Relaxed crystal structures

PaHfC2 (R-3m), relaxed in r2SCAN:
{"group": "R-3m", "cell": {"a": 3.436, "c": 17.03}, "sites": [["Hf", "3a", 0, 0, 0], ["Pa", "3b", 0, 0, 0.5], ["C", "6c", 0, 0, 0.255]]}

ThHfC2 (R-3m), relaxed in r2SCAN:
{"group": "R-3m", "cell": {"a": 3.518, "c": 17.59}, "sites": [["Hf", "3a", 0, 0, 0], ["Th", "3b", 0, 0, 0.5], ["C", "6c", 0, 0, 0.2599]]}

ThHfC2 (R-3m), relaxed in PBEsol:
{"group": "R-3m", "cell": {"a": 3.475, "c": 17.5}, "sites": [["Hf", "3a", 0, 0, 0], ["Th", "3b", 0, 0, 0.5], ["C", "6c", 0, 0, 0.2603]]}
